Relaxed structures: Cmcm ZrSi2(010) on Fm-3m TiN(100)

5 cells of ZrSi2(010) on 8 of TiN(100), with [201] along [001]; the film is strained by +3.3% and +2.8% in the plane and −2.0% along its normal. The learned potential PET-MAD placed the film on the substrate, for up to three pairs of terminations. DFT then relaxed up to 6 Å on each side of the interface, with the rest of the substrate held and the rest of the film rigid, and the same atoms of each slab alone.

The interface (48 N, 40 Si, 48 Ti and 20 Zr atoms), relaxed in r2SCAN+rVV10:
156
Lattice="5.9858 5.9858 0 -5.9858 5.9858 0 0 0 38.4" pbc="T T F"
N -2.991 2.993 6.607
N 0.001 2.993 6.607
N -5.984 5.985 6.607
N -2.992 5.985 6.607
N 0.001 5.985 6.607
N 2.994 5.985 6.607
N -2.992 8.978 6.607
N 0.001 8.978 6.607
Ti -1.496 4.487 6.79
Ti 1.496 4.487 6.79
Ti -4.489 7.48 6.79
Ti -1.496 7.48 6.79
Ti 1.496 7.48 6.79
Ti 4.489 7.48 6.79
Ti -1.496 10.473 6.79
Ti 1.496 10.473 6.79
Ti -0.002 2.991 8.791
Ti 2.991 2.991 8.791
N -1.497 4.488 8.771
N 1.496 4.488 8.771
Ti -2.995 5.984 8.791
Ti -0.002 5.984 8.791
Ti 2.991 5.984 8.791
Ti 5.984 5.984 8.791
N -4.49 7.481 8.771
N -1.497 7.481 8.771
N 1.496 7.481 8.771
N 4.489 7.481 8.771
Ti -0.002 8.977 8.791
Ti 2.991 8.977 8.791
N -1.497 10.473 8.771
N 1.496 10.473 8.771
Ti 1.494 1.496 10.871
N -0.001 2.992 10.9
N 2.992 2.992 10.9
Ti -1.499 4.489 10.871
Ti 1.494 4.489 10.871
Ti 4.487 4.489 10.871
N -2.993 5.984 10.9
N -0.001 5.984 10.9
N 2.992 5.984 10.9
N 5.985 5.984 10.9
Ti -1.499 7.482 10.871
Ti 1.494 7.482 10.871
Ti 4.487 7.482 10.871
N -0.001 8.977 10.9
N 2.992 8.977 10.9
Ti 1.494 10.475 10.871
N 1.485 1.502 12.985
Ti -2.963 2.986 13.004
Ti -0.008 2.98 13.024
N -1.49 4.498 12.985
N 1.495 4.488 13.022
Ti -2.983 6.016 13.004
Ti -0.017 5.994 13.024
Ti 2.998 5.997 13.027
Ti 5.953 5.989 13.004
N -1.498 7.482 12.979
N 1.505 7.475 12.983
N 4.488 7.482 12.979
Ti -0.011 8.946 13.004
Ti -2.977 8.969 13.025
N -1.505 10.464 12.983
N 1.496 10.474 12.954
Ti -4.489 4.493 15.013
Ti 1.449 1.522 15.103
N -2.979 3.001 15.072
Ti -1.467 4.538 15.103
N -3.002 5.998 15.078
N 5.971 5.975 15.075
Ti 1.543 7.449 15.098
Ti -1.497 7.477 15.091
Ti 4.491 7.479 15.095
N 0.01 8.963 15.075
Ti -1.525 10.428 15.1
N -0.011 3.014 15.172
N 2.97 2.982 15.168
Ti 1.494 4.486 15.2
N 0.024 5.993 15.169
N 3.002 5.96 15.168
Ti -2.905 3.105 17.077
Ti -3.112 6.074 17.084
Ti 0.122 8.887 17.078
N 1.498 10.473 17.059
Ti -0.09 11.854 17.083
N 1.383 1.459 17.29
Ti -0.056 3.003 17.272
N -1.523 4.602 17.293
Ti 0.022 6.037 17.267
Ti 3.047 5.97 17.257
N -1.494 7.482 17.332
N 1.611 7.513 17.283
N 4.484 7.481 17.315
Ti -3.007 8.924 17.261
N -1.467 10.358 17.292
N 1.499 4.485 17.365
Si 1.505 10.463 18.966
Zr 0.496 0.972 19.586
Zr 1.512 4.478 19.649
Zr -1.968 5.488 19.563
Zr 2.534 7.98 19.577
Zr -1 9.443 19.566
Si 0.25 6.893 20.241
Si -3.211 8.044 20.244
Si -0.893 3.189 20.273
Si 3.923 5.763 20.269
Si -2.796 3.849 21.623
Si -0.161 11.085 21.623
Si 0.947 2.679 21.782
Si 2.082 6.274 21.779
Si -1.48 7.467 21.798
Zr -1.478 1.482 22.531
Zr 3.348 3.896 22.515
Zr -0.318 5.055 22.515
Zr -3.85 6.274 22.555
Zr 0.893 8.661 22.555
Si 0.318 0.883 24.636
Si -0.88 3.278 24.641
Si -4.471 4.475 24.641
Si 1.515 4.475 24.636
Si -2.076 5.672 24.636
Si 3.909 5.672 24.641
Si 0.317 6.87 24.641
Si -3.274 8.067 24.641
Si 2.712 8.066 24.636
Si -0.879 9.264 24.636
Zr 0.914 2.679 26.746
Zr -2.677 3.876 26.746
Zr 2.111 6.27 26.746
Zr -1.48 7.467 26.746
Zr -0.283 11.059 26.746
Si -1.479 1.481 27.511
Si 3.309 3.875 27.511
Si -0.282 5.073 27.511
Si -3.874 6.27 27.511
Si 0.915 8.664 27.511
Si 0.312 0.883 29.05
Si 1.509 4.474 29.05
Si -2.082 5.671 29.05
Si 2.706 8.066 29.05
Si -0.885 9.263 29.05
Zr -0.886 3.275 29.747
Zr 3.903 5.669 29.747
Zr 0.311 6.866 29.747
Zr -3.28 8.063 29.747
Zr 1.509 10.457 29.747
Si -1.471 1.476 31.881
Si 0.909 2.684 31.875
Si -2.682 3.881 31.875
Si 3.317 3.871 31.881
Si -0.274 5.068 31.881
Si -3.866 6.265 31.881
Si 2.107 6.275 31.875
Si -1.485 7.473 31.875
Si 0.923 8.659 31.881
Si -0.288 11.064 31.875

The strained slab of Cmcm ZrSi2(010) alone (40 Si and 20 Zr atoms), relaxed in r2SCAN+rVV10:
60
Lattice="5.9858 5.9858 0 -5.9858 5.9858 0 0 0 25.6" pbc="T T F"
Zr 0.343 0.869 6.702
Zr 1.54 4.46 6.702
Zr -2.052 5.658 6.702
Zr 2.736 8.052 6.702
Zr -0.854 9.248 6.701
Si -0.855 3.263 7
Si -4.446 4.46 6.991
Si 3.934 5.657 7
Si 0.342 6.854 7
Si -3.249 8.052 7
Si 0.941 2.665 8.706
Si -2.651 3.862 8.704
Si 2.138 6.256 8.706
Si -1.453 7.453 8.706
Si -0.255 11.044 8.704
Zr -1.453 1.468 9.551
Zr 3.336 3.862 9.551
Zr -0.256 5.059 9.551
Zr -3.847 6.257 9.551
Zr 0.942 8.65 9.551
Si 0.345 0.87 11.637
Si -0.853 3.265 11.642
Si -4.444 4.462 11.642
Si 1.542 4.461 11.637
Si -2.05 5.659 11.637
Si 3.936 5.659 11.642
Si 0.344 6.856 11.642
Si -3.247 8.053 11.642
Si 2.739 8.053 11.637
Si -0.853 9.25 11.637
Zr 0.941 2.665 13.747
Zr -2.651 3.862 13.747
Zr 2.138 6.257 13.747
Zr -1.454 7.454 13.747
Zr -0.256 11.045 13.747
Si -1.452 1.468 14.511
Si 3.336 3.862 14.511
Si -0.255 5.059 14.511
Si -3.847 6.256 14.511
Si 0.942 8.651 14.511
Si 0.339 0.869 16.051
Si 1.536 4.461 16.051
Si -2.056 5.658 16.051
Si 2.733 8.052 16.051
Si -0.858 9.249 16.051
Zr -0.859 3.261 16.748
Zr -4.45 4.458 16.748
Zr 3.93 5.655 16.748
Zr 0.338 6.852 16.748
Zr -3.253 8.05 16.748
Si -1.444 1.463 18.881
Si 0.936 2.67 18.876
Si -2.655 3.868 18.876
Si 3.344 3.857 18.881
Si -0.247 5.054 18.881
Si -3.839 6.252 18.881
Si 2.133 6.262 18.876
Si -1.458 7.459 18.876
Si 0.95 8.646 18.881
Si -0.261 11.05 18.876

The interface (48 N, 40 Si, 48 Ti and 20 Zr atoms), relaxed in r2SCAN+rVV10:
156
Lattice="5.9858 5.9858 0 -5.9858 5.9858 0 0 0 38.4" pbc="T T F"
N -2.991 2.993 6.576
N 0.001 2.993 6.576
N -5.984 5.985 6.576
N -2.992 5.985 6.576
N 0.001 5.985 6.576
N 2.994 5.985 6.576
N -2.992 8.978 6.576
N 0.001 8.978 6.576
Ti -1.496 4.487 6.759
Ti 1.496 4.487 6.759
Ti -4.489 7.48 6.759
Ti -1.496 7.48 6.759
Ti 1.496 7.48 6.759
Ti 4.489 7.48 6.759
Ti -1.496 10.473 6.759
Ti 1.496 10.473 6.759
N -1.497 4.488 8.74
N 1.496 4.488 8.74
N -4.49 7.481 8.74
N -1.497 7.481 8.74
N 1.496 7.481 8.74
N 4.489 7.481 8.74
N -1.497 10.473 8.74
N 1.496 10.473 8.74
Ti -0.002 2.991 8.76
Ti 2.991 2.991 8.76
Ti -2.995 5.984 8.76
Ti -0.002 5.984 8.76
Ti 2.991 5.984 8.76
Ti 5.984 5.984 8.76
Ti -0.002 8.977 8.76
Ti 2.991 8.977 8.76
Ti 1.494 1.496 10.84
Ti -1.499 4.489 10.84
Ti 1.494 4.489 10.84
Ti 4.487 4.489 10.84
Ti -1.499 7.482 10.84
Ti 1.494 7.482 10.84
Ti 4.487 7.482 10.84
Ti 1.494 10.475 10.84
N -0.001 2.992 10.869
N 2.992 2.992 10.869
N -2.993 5.984 10.869
N -0.001 5.984 10.869
N 2.992 5.984 10.869
N 5.985 5.984 10.869
N -0.001 8.977 10.869
N 2.992 8.977 10.869
N -1.498 7.481 12.944
N 4.488 7.482 12.943
N 1.494 1.495 12.958
Ti -2.998 3.013 12.98
Ti 0.038 3.021 12.992
Ti 2.961 3.032 12.992
N -1.498 4.49 12.958
N 1.495 4.489 12.955
N 4.488 4.487 12.958
Ti 0.029 5.945 12.993
Ti -3.017 5.981 12.979
Ti 2.952 5.956 12.992
N 1.496 7.482 12.958
Ti 0.021 8.982 12.979
N 1.495 10.475 12.979
Ti 0.002 11.949 12.98
N -2.983 2.992 15.126
N -0.01 2.996 15.112
Ti -1.518 4.506 15.097
Ti 1.495 4.488 15.056
N -2.995 5.996 15.125
N 0.002 5.993 15.112
N 3 5.981 15.112
N 5.973 5.985 15.126
Ti -4.507 7.461 15.096
Ti -1.498 7.481 15.074
Ti 1.511 7.501 15.096
Ti 4.488 7.482 15.072
N -2.998 8.969 15.112
N -0.001 8.966 15.125
Ti -1.478 10.457 15.097
Ti 1.495 10.474 15.107
N -1.498 7.481 17.096
N 4.488 7.481 17.096
N 1.444 1.488 17.197
Ti -2.859 3.026 17.235
Ti 0.058 2.96 17.216
Ti 3.023 3.052 17.218
N -1.507 4.539 17.199
Ti -0.033 5.925 17.218
Ti 2.932 6.017 17.216
Ti 5.849 5.951 17.234
Ti -3.03 6.12 17.236
N 1.546 7.488 17.198
Ti 0.034 8.842 17.235
N -1.489 10.424 17.199
N 1.495 10.474 17.2
N 1.495 4.488 17.325
Si 1.495 10.473 19.068
Si -0.946 3.184 19.662
Si 3.937 5.788 19.662
Si 0.195 6.928 19.66
Si -3.189 8.03 19.66
Zr 1.496 4.486 19.999
Zr 0.366 0.893 20.209
Zr -2.095 5.618 20.207
Zr 2.625 8.079 20.209
Zr -0.899 9.339 20.209
Si 0.895 2.716 22.25
Si 3.266 3.886 22.243
Si -0.274 5.086 22.243
Si 2.098 6.255 22.25
Si -2.705 3.865 22.269
Si -3.868 6.271 22.263
Si -1.497 7.478 22.267
Si 4.489 7.479 22.262
Si 0.874 8.687 22.264
Si -0.289 11.091 22.269
Zr -0.898 3.289 24.384
Zr 3.89 5.683 24.384
Zr 0.299 6.88 24.384
Zr -3.293 8.077 24.384
Zr 1.496 10.472 24.384
Si 0.3 0.894 25.148
Si 1.497 4.485 25.148
Si -2.094 5.683 25.148
Si 2.694 8.077 25.148
Si -0.897 9.274 25.148
Si 3.294 3.888 26.666
Si -0.298 5.085 26.666
Si -3.889 6.282 26.666
Si 4.491 7.479 26.666
Si 0.899 8.676 26.666
Zr 0.898 2.691 27.431
Zr -2.693 3.888 27.431
Zr 2.096 6.282 27.431
Zr -1.496 7.48 27.431
Zr -0.299 11.071 27.431
Si 0.3 0.897 29.574
Si -0.895 3.29 29.569
Si -4.486 4.487 29.569
Si 1.497 4.489 29.574
Si -2.095 5.686 29.574
Si 3.894 5.684 29.569
Si 0.303 6.882 29.569
Si -3.289 8.079 29.569
Si 2.694 8.08 29.574
Si -0.897 9.277 29.574
Zr 3.289 3.886 31.666
Zr -0.302 5.083 31.666
Zr -3.894 6.28 31.666
Zr 4.486 7.477 31.666
Zr 0.895 8.675 31.666
Si 0.895 2.687 32.104
Si -2.697 3.885 32.104
Si 2.092 6.279 32.104
Si -1.5 7.476 32.104
Si -0.303 11.068 32.104

The strained slab of Cmcm ZrSi2(010) alone (40 Si and 20 Zr atoms), relaxed in r2SCAN+rVV10:
60
Lattice="5.9858 5.9858 0 -5.9858 5.9858 0 0 0 25.6" pbc="T T F"
Si -0.89 3.285 6.624
Si -4.481 4.483 6.623
Si 3.899 5.68 6.624
Si 0.307 6.877 6.624
Si -3.284 8.074 6.624
Zr 0.308 0.891 7.068
Zr 1.505 4.483 7.068
Zr -2.087 5.68 7.068
Zr 2.701 8.075 7.068
Zr -0.889 9.272 7.068
Si -1.488 1.492 9.157
Si 0.907 2.688 9.165
Si -2.684 3.885 9.166
Si 3.301 3.886 9.158
Si -0.291 5.083 9.158
Si -3.882 6.28 9.159
Si 2.105 6.28 9.165
Si -1.487 7.476 9.165
Si 0.906 8.675 9.158
Si -0.29 11.068 9.166
Zr -0.889 3.287 11.28
Zr -4.481 4.484 11.28
Zr 3.9 5.681 11.28
Zr 0.308 6.878 11.28
Zr -3.283 8.076 11.28
Si 0.309 0.892 12.044
Si 1.506 4.484 12.044
Si -2.085 5.681 12.044
Si 2.703 8.075 12.044
Si -0.888 9.273 12.044
Si -1.486 1.492 13.562
Si 3.303 3.886 13.562
Si -0.289 5.083 13.562
Si -3.88 6.28 13.562
Si 0.908 8.675 13.562
Zr 0.908 2.689 14.327
Zr -2.684 3.886 14.327
Zr 2.105 6.281 14.327
Zr -1.487 7.478 14.327
Zr -0.289 11.069 14.327
Si 0.309 0.896 16.47
Si -0.885 3.288 16.465
Si -4.477 4.486 16.465
Si 1.506 4.487 16.47
Si -2.085 5.684 16.47
Si 3.903 5.683 16.465
Si 0.312 6.88 16.465
Si -3.28 8.077 16.465
Si 2.703 8.079 16.47
Si -0.888 9.276 16.47
Zr -1.49 1.49 18.562
Zr 3.298 3.884 18.562
Zr -0.293 5.081 18.562
Zr -3.885 6.279 18.562
Zr 0.904 8.673 18.562
Si 0.904 2.686 19.001
Si -2.688 3.883 19.001
Si 2.101 6.277 19.001
Si -1.49 7.474 19.001
Si -0.293 11.066 19.001

The interface (48 N, 40 Si, 48 Ti and 20 Zr atoms), relaxed in r2SCAN+rVV10:
156
Lattice="5.9858 5.9858 0 -5.9858 5.9858 0 0 0 38.4" pbc="T T F"
N -2.991 2.993 6.569
N 0.001 2.993 6.569
N -5.984 5.985 6.569
N -2.992 5.985 6.569
N 0.001 5.985 6.569
N 2.994 5.985 6.569
N -2.992 8.978 6.569
N 0.001 8.978 6.569
Ti -1.496 4.487 6.752
Ti 1.496 4.487 6.752
Ti -4.489 7.48 6.752
Ti -1.496 7.48 6.752
Ti 1.496 7.48 6.752
Ti 4.489 7.48 6.752
Ti -1.496 10.473 6.752
Ti 1.496 10.473 6.752
N -1.497 4.488 8.733
N 1.496 4.488 8.733
N -4.49 7.481 8.733
N -1.497 7.481 8.733
N 1.496 7.481 8.733
N 4.489 7.481 8.733
N -1.497 10.473 8.733
N 1.496 10.473 8.733
Ti -0.002 2.991 8.753
Ti 2.991 2.991 8.753
Ti -2.995 5.984 8.753
Ti -0.002 5.984 8.753
Ti 2.991 5.984 8.753
Ti 5.984 5.984 8.753
Ti -0.002 8.977 8.753
Ti 2.991 8.977 8.753
Ti 1.494 1.496 10.833
Ti -1.499 4.489 10.833
Ti 1.494 4.489 10.833
Ti 4.487 4.489 10.833
Ti -1.499 7.482 10.833
Ti 1.494 7.482 10.833
Ti 4.487 7.482 10.833
Ti 1.494 10.475 10.833
N -0.001 2.992 10.863
N 2.992 2.992 10.863
N -2.993 5.984 10.863
N -0.001 5.984 10.863
N 2.992 5.984 10.863
N 5.985 5.984 10.863
N -0.001 8.977 10.863
N 2.992 8.977 10.863
N 1.498 1.499 12.947
N -1.502 4.492 12.948
N -1.498 7.482 12.948
N 1.491 7.478 12.947
N 4.488 7.482 12.933
N -1.495 10.472 12.948
Ti -2.998 3 12.985
Ti 0.003 2.997 12.984
Ti 2.994 3.002 12.972
N 1.495 4.489 12.967
Ti -3.003 5.984 12.974
Ti -0.005 5.975 12.973
Ti 2.986 5.979 12.984
Ti 0.006 8.979 12.975
N 1.495 10.475 12.966
Ti 0.002 11.963 12.985
N -0.002 3.004 15.12
N 2.989 3.003 15.139
Ti -1.51 4.512 15.089
Ti 1.495 4.488 15.059
N -5.975 5.986 15.12
N -3.006 5.984 15.141
N 0 5.974 15.139
N 2.991 5.974 15.121
Ti -4.467 7.496 15.088
Ti -1.499 7.482 15.088
Ti 1.471 7.467 15.087
Ti 4.488 7.482 15.061
N 0.009 8.979 15.141
N 2.979 8.977 15.119
Ti -1.488 10.452 15.088
Ti 1.494 10.475 15.056
N 1.486 1.526 17.087
N -1.528 4.479 17.091
N -1.499 7.481 17.141
N 1.503 7.453 17.087
N 4.488 7.482 17.107
N -1.469 10.483 17.09
Ti -0.042 0.059 17.231
Ti -0.062 2.95 17.238
Ti 3.052 6.027 17.24
Ti 3.03 8.918 17.23
Ti -0.073 6 17.358
Ti -2.981 6.06 17.368
Ti -0.017 8.904 17.362
Ti -2.922 8.965 17.366
N 1.494 4.489 17.517
N 1.495 10.474 17.52
Si 1.495 4.484 19.402
Si 1.492 10.46 19.404
Si 0.256 0.871 19.737
Si -0.85 3.239 19.739
Si -1.968 5.71 19.743
Si 3.843 5.729 19.737
Si 0.273 7.01 19.747
Si -3.272 7.942 19.747
Si 2.738 8.101 19.736
Si -1.025 9.246 19.741
Zr 0.915 2.65 21.805
Zr -2.656 3.899 21.792
Zr 2.076 6.321 21.801
Zr -1.497 7.479 21.838
Zr -0.338 11.059 21.791
Si -3.906 6.252 22.546
Si 0.912 8.706 22.546
Si 3.279 3.901 22.551
Si -0.287 5.071 22.551
Si 4.488 7.479 22.557
Si 0.298 0.894 24.082
Si 1.496 4.486 24.082
Si -2.096 5.683 24.082
Si 2.693 8.077 24.082
Si -0.899 9.274 24.082
Zr -0.9 3.289 24.848
Zr 3.889 5.683 24.848
Zr 0.298 6.88 24.848
Zr -3.294 8.078 24.848
Zr 1.495 10.472 24.848
Si 0.898 2.69 26.951
Si -2.694 3.887 26.951
Si 3.291 3.888 26.956
Si -0.3 5.085 26.956
Si -3.891 6.282 26.956
Si 2.095 6.281 26.951
Si -1.497 7.479 26.951
Si 4.489 7.479 26.956
Si 0.897 8.676 26.956
Si -0.3 11.07 26.951
Zr 0.295 0.892 29.039
Zr 1.492 4.483 29.039
Zr -2.099 5.681 29.039
Zr 2.689 8.075 29.039
Zr -0.902 9.272 29.039
Si -0.901 3.287 29.893
Si 3.888 5.681 29.893
Si 0.296 6.878 29.893
Si -3.295 8.075 29.893
Si 1.494 10.47 29.893
Si 0.892 2.688 31.584
Si -2.7 3.885 31.584
Si 2.089 6.28 31.584
Si -1.503 7.477 31.584
Si -0.305 11.068 31.584
Zr 3.287 3.886 31.875
Zr -0.305 5.083 31.875
Zr -3.896 6.28 31.875
Zr 4.484 7.478 31.875
Zr 0.892 8.675 31.875

The strained slab of Cmcm ZrSi2(010) alone (40 Si and 20 Zr atoms), relaxed in r2SCAN+rVV10:
60
Lattice="5.9858 5.9858 0 -5.9858 5.9858 0 0 0 25.6" pbc="T T F"
Si 0.217 0.449 6.566
Si -1.158 3.551 6.626
Si 1.811 4.807 6.574
Si -0.703 8.739 6.61
Si 3.841 6.024 6.723
Si -2.948 7.95 6.694
Si 2.85 8.3 6.74
Si 1.218 10.243 6.729
Si -2.013 5.748 6.844
Si 0.245 6.62 6.84
Zr 0.933 2.704 8.47
Zr -2.753 3.933 8.945
Zr 2.125 6.328 8.912
Zr -0.357 11.027 8.907
Zr -1.482 7.439 9.026
Si -1.462 1.526 9.49
Si 3.257 3.872 9.513
Si -0.282 5.041 9.499
Si -3.921 6.323 9.543
Si 0.892 8.681 9.547
Si 0.3 0.893 11.09
Si 1.497 4.485 11.09
Si -2.095 5.682 11.09
Si 2.694 8.076 11.09
Si -0.898 9.273 11.09
Zr -0.898 3.288 11.855
Zr 3.89 5.682 11.855
Zr 0.299 6.88 11.855
Zr -3.293 8.077 11.855
Zr 1.496 10.471 11.855
Si 0.899 2.689 13.958
Si -2.693 3.886 13.958
Si 3.293 3.887 13.963
Si -0.299 5.084 13.963
Si -3.89 6.281 13.963
Si 2.096 6.281 13.958
Si -1.496 7.478 13.958
Si 4.49 7.478 13.963
Si 0.898 8.675 13.963
Si -0.298 11.069 13.958
Zr 0.296 0.891 16.047
Zr 1.493 4.482 16.047
Zr -2.098 5.68 16.047
Zr 2.691 8.074 16.047
Zr -0.901 9.271 16.047
Si -0.9 3.286 16.9
Si 3.889 5.68 16.9
Si 0.298 6.877 16.9
Si -3.294 8.074 16.9
Si 1.495 10.469 16.9
Si 0.893 2.687 18.591
Si -2.699 3.885 18.591
Si 2.09 6.279 18.591
Si -1.501 7.476 18.591
Si -0.304 11.068 18.591
Zr 3.288 3.885 18.883
Zr -0.304 5.082 18.883
Zr -3.895 6.28 18.883
Zr 4.485 7.477 18.883
Zr 0.893 8.674 18.883
